Relaxed structures: Ir(001) on ScPO4(100) (zircon structure)

The metal film is strained to fit the substrate, and the learned potential PET-MAD placed it. DFT then relaxed the substrate's upper half and the film's two nearest planes, with the rest of the film rigid.

The substrate's slab alone (48 O, 12 P and 12 Sc atoms), relaxed in r2SCAN+rVV10:
72
Lattice="5.7897 0 0 0 13.1301 0 0 0 27.6323" pbc="T T F"
O 3.948 0.001 5.501
O 3.288 3.282 5.5
O 3.948 6.566 5.501
O 3.288 9.847 5.5
P 2.901 0 6.591
O 1.878 1.169 6.576
O 5.36 2.115 6.573
P 4.336 3.283 6.59
O 5.359 4.452 6.573
O 1.876 5.397 6.571
P 2.901 6.565 6.591
O 1.878 7.734 6.576
O 5.36 8.68 6.573
P 4.336 9.848 6.59
O 5.359 11.017 6.573
O 1.876 11.962 6.571
Sc 5.697 0 6.744
Sc 1.54 3.284 6.745
Sc 5.697 6.565 6.744
Sc 1.54 9.849 6.745
O 3.431 3.284 7.872
O 3.805 6.563 7.872
O 3.431 9.849 7.872
O 3.805 13.128 7.872
O 0.467 -0.001 8.785
O 0.98 3.283 8.785
O 0.467 6.564 8.785
O 0.98 9.848 8.785
P 1.447 0 9.972
Sc 4.342 0 9.972
O 2.422 1.187 9.972
O 4.815 2.095 9.972
P 0 3.283 9.972
Sc 2.895 3.283 9.972
O 4.815 4.47 9.972
O 2.422 5.378 9.972
P 1.447 6.565 9.972
Sc 4.342 6.565 9.972
O 2.422 7.752 9.972
O 4.815 8.66 9.972
P 0 9.847 9.972
Sc 2.895 9.847 9.972
O 4.815 11.035 9.972
O 2.422 11.943 9.972
O 0.466 0 11.158
O 0.981 3.283 11.157
O 0.466 6.565 11.158
O 0.981 9.848 11.157
O 3.432 3.284 12.069
O 3.805 6.562 12.068
O 3.432 9.849 12.069
O 3.805 13.127 12.068
Sc 5.698 -0.001 13.2
Sc 1.543 3.283 13.199
Sc 5.698 6.564 13.2
Sc 1.543 9.848 13.199
P 2.901 -0.001 13.35
O 1.88 1.169 13.364
O 5.36 2.113 13.367
P 4.337 3.282 13.351
O 5.36 4.45 13.369
O 1.876 5.397 13.369
P 2.901 6.564 13.35
O 1.88 7.734 13.364
O 5.36 8.678 13.367
P 4.337 9.847 13.351
O 5.36 11.015 13.369
O 1.876 11.962 13.369
O 3.949 -0.001 14.44
O 3.29 3.28 14.441
O 3.949 6.564 14.44
O 3.29 9.845 14.441

The strained film alone (40 Ir atoms), relaxed in r2SCAN+rVV10:
40
Lattice="5.7897 0 0 0 13.1301 0 0 0 27.6323" pbc="T T F"
Ir 1.684 1.529 16.797
Ir 4.578 1.529 16.797
Ir 1.684 4.155 16.797
Ir 4.578 4.155 16.797
Ir 1.684 6.781 16.797
Ir 4.578 6.781 16.797
Ir 1.684 9.408 16.797
Ir 4.578 9.408 16.797
Ir 1.684 12.034 16.797
Ir 4.578 12.034 16.797
Ir 0.237 0.216 18.574
Ir 3.132 0.216 18.574
Ir 0.237 2.842 18.574
Ir 3.132 2.842 18.574
Ir 0.237 5.468 18.574
Ir 3.132 5.468 18.574
Ir 0.237 8.094 18.574
Ir 3.132 8.094 18.574
Ir 0.237 10.72 18.574
Ir 3.132 10.72 18.574
Ir 1.685 1.53 20.475
Ir 4.58 1.53 20.475
Ir 1.685 4.156 20.475
Ir 4.58 4.156 20.475
Ir 1.685 6.782 20.475
Ir 4.58 6.782 20.475
Ir 1.685 9.408 20.475
Ir 4.58 9.408 20.475
Ir 1.685 12.034 20.475
Ir 4.58 12.034 20.475
Ir 0.237 0.217 22.392
Ir 3.132 0.217 22.392
Ir 0.237 2.843 22.392
Ir 3.132 2.843 22.392
Ir 0.237 5.469 22.392
Ir 3.132 5.469 22.392
Ir 0.237 8.095 22.392
Ir 3.132 8.095 22.392
Ir 0.237 10.721 22.392
Ir 3.132 10.721 22.392
